Relaxed structures from a DFT study of these cases:
- the reaction O-H* + MoCl5 → O-MoCl4* + HCl at a full inhibitor layer of bis(dimethylamino)dimethylsilane (bound by SiMe2(NMe2)2 + H* → SiC4H12N* + C2H7N; 1.8 per nm²), less one molecule per cell, on amorphous Al2O3 with 7.2 OH per nm²
- the reaction MoCl5 → MoCl4* + Cl* at a full inhibitor layer of bis(dimethylamino)dimethylsilane (bound by SiMe2(NMe2)2 + H* → SiC4H12N* + C2H7N; 1.8 per nm²), less one molecule per cell, on amorphous Al2O3 with 7.2 OH per nm²
- MoCl5 adsorbed on a full inhibitor layer of bis(dimethylamino)dimethylsilane (bound by SiMe2(NMe2)2 + H* → SiC4H12N* + C2H7N; 1.8 per nm²), less one molecule per cell, on amorphous Al2O3 with 7.2 OH per nm²
- the reaction O-[C4H12NSi]* + MoCl5 → O-MoCl4* + [C4H12NSi]Cl at a full inhibitor layer of bis(dimethylamino)dimethylsilane (bound by SiMe2(NMe2)2 + H* → SiC4H12N* + C2H7N; 1.8 per nm²), less one molecule per cell, on amorphous Al2O3 with 7.2 OH per nm²
- MoCl5 adsorbed on a full inhibitor layer of bis(dimethylamino)dimethylsilane (bound by SiMe2(NMe2)2 + H* → SiC4H12N* + C2H7N; 1.8 per nm²) on amorphous Al2O3 with 7.2 OH per nm²
- the reaction O-[C4H12NSi]* + MoCl5 → O-MoCl4* + [C4H12NSi]Cl at a full inhibitor layer of bis(dimethylamino)dimethylsilane (bound by SiMe2(NMe2)2 + H* → SiC4H12N* + C2H7N; 1.8 per nm²) on amorphous Al2O3 with 7.2 OH per nm²
- the reaction O-H* + MoCl5 → O-MoCl4* + HCl at a full inhibitor layer of bis(dimethylamino)dimethylsilane (bound by SiMe2(NMe2)2 + H* → SiC4H12N* + C2H7N; 1.8 per nm²) on amorphous Al2O3 with 7.2 OH per nm²
- the reaction MoCl5 → MoCl5* (between the inhibitors) at a full inhibitor layer of bis(dimethylamino)dimethylsilane (bound by SiMe2(NMe2)2 + H* → SiC4H12N* + C2H7N; 1.8 per nm²) on amorphous Al2O3 with 7.2 OH per nm²

They can include metastable forms and reference structures, such as a clean host or a free molecule. Learned potentials proposed many of the starting structures, and made any amorphous part.

A slab (Al36C4H25NO61Si), relaxed in r2SCAN+rVV10 with the first 52 atoms held:
128
Lattice="10.3634 0 0 -0.0736 10.699 0 0 0 27.5" pbc="T T F"
H 0.559 4.656 6
H 9.607 0.713 6.199
H 5.632 10.403 6.731
O 0.467 5.129 6.829
O 9.748 10.666 6.761
H 9.216 6.821 7.071
O 5.081 10.394 7.52
H 5.85 3.325 7.611
H 1.074 0.032 7.696
O 8.667 6.339 7.703
O 9.895 2.857 7.856
O 7.309 9.059 7.923
O 7.394 1.112 8.008
O 5.21 2.731 8.013
O 2.407 3.369 8.13
Al 9.449 4.684 8.081
Al 1.776 5.05 8.104
O 2.843 6.349 8.106
Al 8.641 10.293 8.097
O 1.708 0.529 8.281
Al 1.059 2.227 8.485
Al 5.694 1.061 8.626
O 7.882 4.029 8.639
O 9.609 8.793 8.656
Al 8.473 2.212 8.85
Al 5.698 9.097 8.78
Al 8.071 7.672 8.858
O 3.776 9.044 9.201
Al 3.864 3.176 9.336
O 0.419 4.942 9.326
O 9.387 0.712 9.424
Al 3.141 7.388 9.432
O 4.031 1.361 9.509
O 6.329 7.542 9.528
Al 2.936 10.63 9.5
O 5.972 10.427 9.972
Al 6.879 4.149 10.114
O 0.801 2.328 10.245
O 5.134 4.168 10.174
Al 10.305 8.272 10.16
O 1.593 7.613 10.329
O 9.011 7.104 10.36
O 7.605 2.534 10.503
O 2.728 4.054 10.619
Al 0.226 0.58 10.739
O 4.096 6.629 10.674
Al 0.954 4.024 10.781
O 1.936 10.629 10.955
O 7.274 5.504 11.122
Al 5.875 6.843 11.183
O 9.971 9.604 11.252
Al 4.009 4.947 11.604
Al 5.9 10.127 11.644
Al 8.891 5.934 11.697
O 10.051 4.545 11.951
Al 8.025 1.814 12.083
Al 1.984 7.268 12.086
O 9.754 1.331 12.216
O 6.364 8.441 12.185
O 4.393 10.532 12.492
O 6.929 0.535 12.565
O 2.471 5.647 12.569
O 5.236 5.963 12.619
O 0.257 7.425 12.665
Al 2.553 10.383 12.699
O 4.516 3.558 12.765
Al 10.082 9.128 12.897
O 2.729 8.529 13.068
O 7.637 3.115 13.185
O 2.303 1.424 13.329
O 8.605 5.928 13.507
O 0.874 10.217 13.537
Al 0.404 1.199 13.717
Al 3.484 2.592 13.825
Al 6.011 3.318 13.779
Al 9.665 4.357 13.804
Al 7.048 8.497 13.86
O 8.797 8.63 13.961
Al 5.277 0.199 14.068
O 0.292 2.911 14.345
Al 2.263 5.365 14.317
Al 5.12 6.133 14.323
O 5.054 1.896 14.501
O 0.538 5.503 14.531
Al 9.952 7.034 14.45
H 1.227 3.252 14.664
O 2.625 3.744 14.799
O 6.482 7.138 14.805
O 6.575 9.973 14.776
O 6.04 4.704 14.915
O 3.493 6.579 14.867
O 3.806 9.993 14.915
O 9.421 0.905 14.951
Al 2.828 8.344 14.957
Al 7.633 5.628 15.088
O 0.967 8.029 15.173
O 8.648 4.143 15.343
Al 8.014 10.651 15.613
Al 9.142 2.509 15.848
O 8.847 6.743 15.938
H 3.764 10.372 15.869
H 0.918 8.095 16.137
O 7.562 1.572 16.276
H 8.552 7.591 16.33
H 2.452 1.759 16.668
O 2.842 8.408 16.748
H 1.626 0.199 16.81
H 6.805 1.83 16.802
O 8.403 9.432 16.789
C 2.353 0.861 17.288
O 10.079 2.481 17.29
N 3.649 0.186 17.425
H 4.744 1.974 17.356
H 5.906 8.802 17.502
H 8.937 9.678 17.546
H 0.044 3.303 17.65
C 4.64 1.087 17.995
Si 3.496 9.197 17.982
H 5.605 0.581 18.078
H 1.936 1.177 18.251
C 5.23 8.632 18.344
H 5.207 7.554 18.53
H 4.359 1.441 18.997
H 5.666 9.104 19.228
H 1.398 9.394 19.29
C 2.419 9.065 19.496
H 2.368 8.031 19.844
H 2.803 9.672 20.32

A slab (Al36C4H25NO61Si), relaxed in r2SCAN+rVV10 with the first 52 atoms held:
128
Lattice="10.3634 0 0 -0.0736 10.699 0 0 0 27.5" pbc="T T F"
H 0.559 4.656 6
H 9.607 0.713 6.199
H 5.632 10.403 6.731
O 0.467 5.129 6.829
O 9.748 10.666 6.761
H 9.216 6.821 7.071
O 5.081 10.394 7.52
H 5.85 3.325 7.611
H 1.074 0.032 7.696
O 8.667 6.339 7.703
O 9.895 2.857 7.856
O 7.309 9.059 7.923
O 7.394 1.112 8.008
O 5.21 2.731 8.013
O 2.407 3.369 8.13
Al 9.449 4.684 8.081
Al 1.776 5.05 8.104
O 2.843 6.349 8.106
Al 8.641 10.293 8.097
O 1.708 0.529 8.281
Al 1.059 2.227 8.485
Al 5.694 1.061 8.626
O 7.882 4.029 8.639
O 9.609 8.793 8.656
Al 8.473 2.212 8.85
Al 5.698 9.097 8.78
Al 8.071 7.672 8.858
O 3.776 9.044 9.201
Al 3.864 3.176 9.336
O 0.419 4.942 9.326
O 9.387 0.712 9.424
Al 3.141 7.388 9.432
O 4.031 1.361 9.509
O 6.329 7.542 9.528
Al 2.936 10.63 9.5
O 5.972 10.427 9.972
Al 6.879 4.149 10.114
O 0.801 2.328 10.245
O 5.134 4.168 10.174
Al 10.305 8.272 10.16
O 1.593 7.613 10.329
O 9.011 7.104 10.36
O 7.605 2.534 10.503
O 2.728 4.054 10.619
Al 0.226 0.58 10.739
O 4.096 6.629 10.674
Al 0.954 4.024 10.781
O 1.936 10.629 10.955
O 7.274 5.504 11.122
Al 5.875 6.843 11.183
O 9.971 9.604 11.252
Al 4.009 4.947 11.604
Al 5.874 10.126 11.642
Al 8.893 5.925 11.703
O 10.07 4.554 11.958
Al 8.006 1.817 12.094
Al 1.998 7.272 12.084
O 9.727 1.314 12.203
O 6.363 8.456 12.19
O 4.378 10.544 12.513
O 6.869 0.556 12.586
O 2.48 5.648 12.584
O 5.247 5.961 12.606
O 0.287 7.438 12.673
Al 2.541 10.4 12.684
O 4.498 3.596 12.807
Al 10.103 9.142 12.899
O 2.748 8.538 13.064
O 7.608 3.115 13.185
O 2.298 1.443 13.3
O 8.633 5.931 13.512
O 0.889 10.244 13.524
Al 0.372 1.227 13.72
Al 3.503 2.554 13.795
Al 6.014 3.336 13.813
Al 9.713 4.354 13.836
Al 7.078 8.521 13.861
Al 5.355 0.232 14.047
O 8.824 8.621 13.952
Al 2.268 5.411 14.335
Al 5.162 6.154 14.303
O 0.218 2.89 14.366
Al 9.961 7.055 14.449
O 5.049 1.909 14.506
O 0.561 5.53 14.559
H 1.622 3.344 14.84
O 2.583 3.717 14.804
O 3.532 6.573 14.84
O 6.513 7.152 14.781
O 6.614 9.986 14.793
O 9.421 0.839 14.947
O 6.044 4.726 14.929
Al 2.861 8.337 14.934
O 3.884 9.979 14.934
Al 7.66 5.639 15.1
O 1.004 8.062 15.169
O 8.659 4.169 15.366
Al 8.02 10.67 15.684
Al 9.243 2.515 15.775
O 8.858 6.779 15.936
H 3.888 10.08 15.9
H 0.893 8.244 16.11
O 7.585 1.619 16.263
H 8.554 7.619 16.338
O 3.026 8.45 16.712
O 8.376 9.437 16.856
H 7.016 1.876 16.989
H 5.324 6.037 17.11
O 10.142 2.42 17.249
H 0.293 5.489 17.399
H 2.175 3.873 17.532
H 8.955 9.667 17.585
H 3.823 4.476 17.667
N 2.331 5.962 17.696
H 5.798 7.645 17.668
H 10.316 3.208 17.762
C 5.133 6.8 17.867
H 0.596 7.142 17.912
Si 3.351 7.372 17.884
C 2.803 4.626 18.021
C 0.927 6.108 18.045
H 5.415 6.372 18.833
H 2.779 4.419 19.104
H 0.728 5.84 19.096
C 3.014 8.221 19.515
H 1.997 8.618 19.561
H 3.695 9.064 19.66
H 3.145 7.539 20.359

A slab (Al36C4Cl5H25MoNO61Si, net moment 1 μB), relaxed in r2SCAN+rVV10 with the first 52 atoms held:
134
Lattice="10.3634 0 0 -0.0736 10.699 0 0 0 27.5" pbc="T T F"
H 0.559 4.656 6
H 9.607 0.713 6.199
H 5.632 10.403 6.731
O 0.467 5.129 6.829
O 9.748 10.666 6.761
H 9.216 6.821 7.071
O 5.081 10.394 7.52
H 5.85 3.325 7.611
H 1.074 0.032 7.696
O 8.667 6.339 7.703
O 9.895 2.857 7.856
O 7.309 9.059 7.923
O 7.394 1.112 8.008
O 5.21 2.731 8.013
O 2.407 3.369 8.13
Al 9.449 4.684 8.081
Al 1.776 5.05 8.104
O 2.843 6.349 8.106
Al 8.641 10.293 8.097
O 1.708 0.529 8.281
Al 1.059 2.227 8.485
Al 5.694 1.061 8.626
O 7.882 4.029 8.639
O 9.609 8.793 8.656
Al 8.473 2.212 8.85
Al 5.698 9.097 8.78
Al 8.071 7.672 8.858
O 3.776 9.044 9.201
Al 3.864 3.176 9.336
O 0.419 4.942 9.326
O 9.387 0.712 9.424
Al 3.141 7.388 9.432
O 4.031 1.361 9.509
O 6.329 7.542 9.528
Al 2.936 10.63 9.5
O 5.972 10.427 9.972
Al 6.879 4.149 10.114
O 0.801 2.328 10.245
O 5.134 4.168 10.174
Al 10.305 8.272 10.16
O 1.593 7.613 10.329
O 9.011 7.104 10.36
O 7.605 2.534 10.503
O 2.728 4.054 10.619
Al 0.226 0.58 10.739
O 4.096 6.629 10.674
Al 0.954 4.024 10.781
O 1.936 10.629 10.955
O 7.274 5.504 11.122
Al 5.875 6.843 11.183
O 9.971 9.604 11.252
Al 4.009 4.947 11.604
Al 8.891 5.927 11.695
Al 5.872 10.136 11.66
O 10.069 4.546 11.957
Al 8.017 1.806 12.079
Al 2.006 7.286 12.09
O 9.738 1.314 12.21
O 6.353 8.443 12.178
O 6.948 0.525 12.505
O 2.47 5.643 12.545
O 5.238 5.944 12.598
O 4.363 10.513 12.577
O 0.299 7.436 12.679
Al 2.498 10.37 12.712
O 4.492 3.573 12.8
Al 10.065 9.122 12.891
O 2.725 8.526 13.129
O 7.633 3.078 13.227
O 2.269 1.394 13.342
O 8.638 5.931 13.495
O 0.825 10.216 13.574
Al 0.262 1.166 13.768
Al 3.497 2.507 13.762
Al 6.009 3.293 13.808
Al 9.713 4.375 13.816
Al 7.09 8.528 13.84
O 8.828 8.558 13.952
Al 5.189 0.135 14.182
Al 2.272 5.371 14.271
Al 5.158 6.129 14.296
O 0.149 2.848 14.398
O 5.031 1.868 14.491
O 0.576 5.517 14.537
Al 9.976 7.066 14.453
O 6.512 7.142 14.738
O 6.589 9.989 14.719
H 1.629 3.312 14.831
O 2.569 3.68 14.761
O 3.52 6.496 14.838
O 6.052 4.702 14.904
O 9.212 0.839 15.018
Al 7.639 5.662 15.062
Al 2.858 8.261 15.052
O 3.8 9.909 15.072
O 1.015 8.017 15.27
O 8.679 4.239 15.365
Al 9.112 2.561 15.628
Al 7.698 0.18 15.883
O 8.85 6.779 15.915
H 3.976 10.009 16.033
H 0.886 8.114 16.23
O 7.545 1.944 16.306
H 9.27 6.465 16.722
H 1.748 5.95 16.847
O 3.128 8.189 16.804
H 6.857 2.224 16.916
O 8.54 9.801 17.069
O 10.164 2.601 17.192
H 5.61 6.115 17.188
H 0.506 1.92 17.258
H 2.462 4.396 17.344
Cl 5.821 0.019 17.381
H 6.195 7.789 17.404
C 2.032 5.345 17.707
C 5.582 6.997 17.838
Cl 1.212 0.028 18.044
H 9.666 2.421 18.029
Si 3.799 7.528 18.118
H 1.102 5.083 18.24
N 2.933 6.068 18.549
Cl 0.115 7.741 18.5
Mo 9.403 9.794 18.561
H 6.034 6.706 18.791
H 4.212 9.618 19.356
Cl 8.922 1.192 19.519
H 3.736 4.369 19.524
C 3.726 8.668 19.587
C 3.279 5.345 19.751
H 2.691 8.867 19.87
Cl 8.094 8.918 20.21
H 2.392 5.154 20.369
H 3.988 5.912 20.355
H 4.238 8.244 20.454

A slab (Al36C4Cl5H25MoNO61Si, net moment 1 μB), relaxed in r2SCAN+rVV10 with the first 52 atoms held:
134
Lattice="10.3634 0 0 -0.0736 10.699 0 0 0 27.5" pbc="T T F"
H 0.559 4.656 6
H 9.607 0.713 6.199
H 5.632 10.403 6.731
O 0.467 5.129 6.829
O 9.748 10.666 6.761
H 9.216 6.821 7.071
O 5.081 10.394 7.52
H 5.85 3.325 7.611
H 1.074 0.032 7.696
O 8.667 6.339 7.703
O 9.895 2.857 7.856
O 7.309 9.059 7.923
O 7.394 1.112 8.008
O 5.21 2.731 8.013
O 2.407 3.369 8.13
Al 9.449 4.684 8.081
Al 1.776 5.05 8.104
O 2.843 6.349 8.106
Al 8.641 10.293 8.097
O 1.708 0.529 8.281
Al 1.059 2.227 8.485
Al 5.694 1.061 8.626
O 7.882 4.029 8.639
O 9.609 8.793 8.656
Al 8.473 2.212 8.85
Al 5.698 9.097 8.78
Al 8.071 7.672 8.858
O 3.776 9.044 9.201
Al 3.864 3.176 9.336
O 0.419 4.942 9.326
O 9.387 0.712 9.424
Al 3.141 7.388 9.432
O 4.031 1.361 9.509
O 6.329 7.542 9.528
Al 2.936 10.63 9.5
O 5.972 10.427 9.972
Al 6.879 4.149 10.114
O 0.801 2.328 10.245
O 5.134 4.168 10.174
Al 10.305 8.272 10.16
O 1.593 7.613 10.329
O 9.011 7.104 10.36
O 7.605 2.534 10.503
O 2.728 4.054 10.619
Al 0.226 0.58 10.739
O 4.096 6.629 10.674
Al 0.954 4.024 10.781
O 1.936 10.629 10.955
O 7.274 5.504 11.122
Al 5.875 6.843 11.183
O 9.971 9.604 11.252
Al 4.009 4.947 11.604
Al 8.892 5.925 11.695
Al 5.875 10.139 11.662
O 10.07 4.546 11.96
Al 8.025 1.807 12.076
Al 2.006 7.289 12.091
O 9.748 1.319 12.21
O 6.351 8.44 12.175
O 6.972 0.516 12.492
O 2.465 5.643 12.541
O 5.239 5.941 12.597
O 4.364 10.514 12.582
O 0.299 7.438 12.684
Al 2.495 10.367 12.712
O 4.491 3.571 12.801
Al 10.06 9.124 12.892
O 2.727 8.527 13.131
O 7.635 3.073 13.231
O 2.267 1.392 13.345
O 8.638 5.93 13.496
O 0.822 10.214 13.576
Al 0.266 1.167 13.77
Al 3.493 2.508 13.763
Al 6.009 3.288 13.807
Al 9.715 4.376 13.819
Al 7.087 8.525 13.834
O 8.826 8.556 13.958
Al 5.165 0.128 14.195
Al 2.266 5.373 14.266
Al 5.159 6.127 14.293
O 0.145 2.848 14.405
O 5.027 1.864 14.492
O 0.574 5.515 14.55
Al 9.978 7.068 14.458
O 6.513 7.141 14.739
O 6.573 9.986 14.705
H 1.631 3.313 14.843
O 2.567 3.683 14.76
O 3.52 6.494 14.827
O 6.052 4.699 14.901
O 9.2 0.842 15.003
Al 7.637 5.663 15.061
Al 2.858 8.254 15.061
O 3.78 9.913 15.085
O 1.022 8.004 15.28
O 8.679 4.243 15.373
Al 9.098 2.56 15.62
Al 7.688 0.182 15.854
O 8.854 6.774 15.926
H 3.949 9.999 16.048
H 0.919 8.052 16.247
O 7.522 1.946 16.28
H 9.292 6.393 16.694
O 3.152 8.176 16.807
H 6.821 2.225 16.875
H 3.195 5.153 16.862
O 8.569 9.769 16.985
O 10.129 2.57 17.202
H 5.47 5.983 17.194
H 0.422 1.83 17.283
H 6.137 7.625 17.377
Cl 5.789 10.694 17.384
H 1.584 4.825 17.53
Cl 1.208 0.001 17.796
C 2.643 4.997 17.788
C 5.495 6.871 17.836
H 9.639 2.476 18.043
H 3.019 4.066 18.238
Si 3.755 7.508 18.157
Cl 0.255 7.735 18.506
Mo 9.432 9.707 18.464
N 2.818 6.125 18.667
H 5.948 6.567 18.784
H 4.308 9.601 19.306
Cl 9.112 0.988 19.64
C 3.765 8.697 19.586
H 2.756 8.989 19.882
H 1.341 5.517 20.039
C 2.389 5.848 20.017
Cl 7.995 8.741 19.959
H 2.989 5.048 20.478
H 4.268 8.27 20.456
H 2.468 6.735 20.641

A slab (Al36C4Cl5H25MoNO61Si, net moment 1 μB), relaxed in r2SCAN+rVV10 with the first 52 atoms held:
134
Lattice="10.3634 0 0 -0.0736 10.699 0 0 0 27.5" pbc="T T F"
H 0.559 4.656 6
H 9.607 0.713 6.199
H 5.632 10.403 6.731
O 0.467 5.129 6.829
O 9.748 10.666 6.761
H 9.216 6.821 7.071
O 5.081 10.394 7.52
H 5.85 3.325 7.611
H 1.074 0.032 7.696
O 8.667 6.339 7.703
O 9.895 2.857 7.856
O 7.309 9.059 7.923
O 7.394 1.112 8.008
O 5.21 2.731 8.013
O 2.407 3.369 8.13
Al 9.449 4.684 8.081
Al 1.776 5.05 8.104
O 2.843 6.349 8.106
Al 8.641 10.293 8.097
O 1.708 0.529 8.281
Al 1.059 2.227 8.485
Al 5.694 1.061 8.626
O 7.882 4.029 8.639
O 9.609 8.793 8.656
Al 8.473 2.212 8.85
Al 5.698 9.097 8.78
Al 8.071 7.672 8.858
O 3.776 9.044 9.201
Al 3.864 3.176 9.336
O 0.419 4.942 9.326
O 9.387 0.712 9.424
Al 3.141 7.388 9.432
O 4.031 1.361 9.509
O 6.329 7.542 9.528
Al 2.936 10.63 9.5
O 5.972 10.427 9.972
Al 6.879 4.149 10.114
O 0.801 2.328 10.245
O 5.134 4.168 10.174
Al 10.305 8.272 10.16
O 1.593 7.613 10.329
O 9.011 7.104 10.36
O 7.605 2.534 10.503
O 2.728 4.054 10.619
Al 0.226 0.58 10.739
O 4.096 6.629 10.674
Al 0.954 4.024 10.781
O 1.936 10.629 10.955
O 7.274 5.504 11.122
Al 5.875 6.843 11.183
O 9.971 9.604 11.252
Al 4.009 4.947 11.604
Al 5.892 10.128 11.649
Al 8.893 5.932 11.702
O 10.067 4.552 11.96
Al 8.023 1.794 12.079
Al 1.985 7.277 12.086
O 9.754 1.33 12.192
O 6.345 8.436 12.184
O 6.969 0.492 12.542
O 4.388 10.547 12.518
O 2.469 5.647 12.573
O 5.236 5.957 12.613
O 0.265 7.436 12.673
Al 2.544 10.375 12.698
O 4.5 3.582 12.8
Al 10.078 9.142 12.901
O 2.74 8.526 13.075
O 7.619 3.042 13.242
O 2.279 1.441 13.299
O 8.62 5.924 13.508
O 0.882 10.228 13.528
Al 0.384 1.214 13.697
Al 3.497 2.543 13.776
Al 6.005 3.308 13.821
Al 9.713 4.371 13.829
Al 7.046 8.513 13.852
O 8.793 8.631 13.953
Al 5.231 0.165 14.126
Al 2.258 5.42 14.316
Al 5.134 6.144 14.314
O 0.162 2.867 14.38
O 5.026 1.883 14.503
Al 9.946 7.053 14.454
O 0.554 5.519 14.554
O 2.59 3.721 14.79
O 6.485 7.148 14.791
O 6.56 9.974 14.786
O 9.385 0.798 14.893
H 1.656 3.356 14.894
O 6.033 4.714 14.918
O 3.505 6.566 14.867
Al 2.826 8.353 14.981
O 3.772 9.998 14.96
Al 7.634 5.649 15.099
O 0.969 8.039 15.179
O 8.633 4.174 15.364
Al 9.097 2.476 15.579
Al 8.007 10.603 15.66
O 8.846 6.77 15.918
H 3.752 10.367 15.969
H 0.92 8.069 16.147
O 7.609 1.574 16.286
H 8.572 7.613 16.344
H 2.461 1.706 16.756
O 2.849 8.345 16.76
O 8.4 9.364 16.794
H 1.628 0.137 16.87
H 7.192 1.838 17.115
O 10.037 2.574 17.182
C 2.369 0.786 17.346
N 3.667 0.104 17.418
H 4.79 1.887 17.36
H 5.9 8.698 17.468
H 8.578 9.543 17.725
H 5.641 0.474 18.036
C 4.683 0.993 17.985
Si 3.51 9.106 18.008
Cl 1.721 4.629 18.071
H 1.998 1.068 18.337
C 5.247 8.534 18.331
H 5.219 7.456 18.516
Mo 10.085 3.576 18.598
Cl 9.117 5.601 18.868
H 4.421 1.324 18.998
H 5.713 9 19.202
Cl 7.931 2.665 19.31
H 1.415 9.324 19.309
C 2.438 9.003 19.518
H 8.572 0.698 19.768
H 2.39 7.972 19.878
Cl 8.863 10.146 19.941
H 2.821 9.622 20.334
Cl 0.655 2.607 20.41

A slab (Al36C4Cl4H24MoNO61Si, net moment 1 μB), relaxed in r2SCAN+rVV10 with the first 52 atoms held:
132
Lattice="10.3634 0 0 -0.0736 10.699 0 0 0 27.5" pbc="T T F"
H 0.559 4.656 6
H 9.607 0.713 6.199
H 5.632 10.403 6.731
O 0.467 5.129 6.829
O 9.748 10.666 6.761
H 9.216 6.821 7.071
O 5.081 10.394 7.52
H 5.85 3.325 7.611
H 1.074 0.032 7.696
O 8.667 6.339 7.703
O 9.895 2.857 7.856
O 7.309 9.059 7.923
O 7.394 1.112 8.008
O 5.21 2.731 8.013
O 2.407 3.369 8.13
Al 9.449 4.684 8.081
Al 1.776 5.05 8.104
O 2.843 6.349 8.106
Al 8.641 10.293 8.097
O 1.708 0.529 8.281
Al 1.059 2.227 8.485
Al 5.694 1.061 8.626
O 7.882 4.029 8.639
O 9.609 8.793 8.656
Al 8.473 2.212 8.85
Al 5.698 9.097 8.78
Al 8.071 7.672 8.858
O 3.776 9.044 9.201
Al 3.864 3.176 9.336
O 0.419 4.942 9.326
O 9.387 0.712 9.424
Al 3.141 7.388 9.432
O 4.031 1.361 9.509
O 6.329 7.542 9.528
Al 2.936 10.63 9.5
O 5.972 10.427 9.972
Al 6.879 4.149 10.114
O 0.801 2.328 10.245
O 5.134 4.168 10.174
Al 10.305 8.272 10.16
O 1.593 7.613 10.329
O 9.011 7.104 10.36
O 7.605 2.534 10.503
O 2.728 4.054 10.619
Al 0.226 0.58 10.739
O 4.096 6.629 10.674
Al 0.954 4.024 10.781
O 1.936 10.629 10.955
O 7.274 5.504 11.122
Al 5.875 6.843 11.183
O 9.971 9.604 11.252
Al 4.009 4.947 11.604
Al 5.891 10.119 11.643
Al 8.891 5.936 11.707
O 10.07 4.558 11.963
Al 8.013 1.793 12.081
Al 1.983 7.28 12.085
O 9.743 1.322 12.197
O 6.358 8.434 12.183
O 4.386 10.545 12.488
O 6.935 0.505 12.56
O 2.468 5.65 12.567
O 5.235 5.963 12.615
O 0.267 7.442 12.679
Al 2.55 10.379 12.703
O 4.493 3.592 12.801
Al 10.082 9.146 12.904
O 2.742 8.523 13.071
O 7.609 3.049 13.226
O 2.274 1.452 13.29
O 8.625 5.942 13.513
O 0.887 10.231 13.529
Al 0.385 1.216 13.701
Al 3.491 2.549 13.774
Al 6.002 3.314 13.816
Al 9.723 4.383 13.83
Al 7.052 8.5 13.855
O 8.799 8.644 13.971
Al 5.259 0.182 14.083
Al 2.265 5.427 14.306
Al 5.138 6.143 14.318
O 0.166 2.871 14.383
O 5.022 1.889 14.49
Al 9.95 7.061 14.469
O 0.563 5.529 14.561
O 2.583 3.728 14.794
O 6.492 7.142 14.8
O 6.551 9.956 14.778
O 9.4 0.8 14.912
H 1.644 3.363 14.874
O 6.032 4.711 14.921
O 3.508 6.571 14.869
O 3.762 10.029 14.905
Al 2.838 8.366 14.972
Al 7.636 5.645 15.117
O 0.979 8.048 15.188
O 8.639 4.179 15.333
Al 9.077 2.485 15.563
Al 7.992 10.61 15.64
O 8.855 6.764 15.94
H 3.707 10.433 15.889
O 7.536 1.592 16.159
H 0.926 8.1 16.155
H 8.576 7.593 16.382
H 2.296 1.723 16.562
H 1.541 0.12 16.715
O 2.892 8.392 16.748
O 8.406 9.417 16.821
H 6.954 1.91 16.859
C 2.231 0.825 17.189
H 4.601 2.051 17.214
O 9.913 2.556 17.24
N 3.561 0.221 17.331
H 5.89 8.929 17.519
H 8.475 9.652 17.749
C 4.509 1.189 17.884
H 5.489 0.727 18.008
Si 3.475 9.246 17.98
H 1.812 1.129 18.153
C 5.23 8.789 18.38
Cl 7.196 3.843 18.453
H 5.263 7.728 18.642
Mo 9.331 2.951 18.818
H 4.193 1.563 18.866
Cl 9.977 5.114 19.232
H 5.643 9.346 19.224
H 1.33 9.4 19.213
Cl 8.176 1.028 19.493
C 2.363 9.145 19.463
H 2.363 8.132 19.872
Cl 0.583 2.305 20.319
H 2.687 9.822 20.258
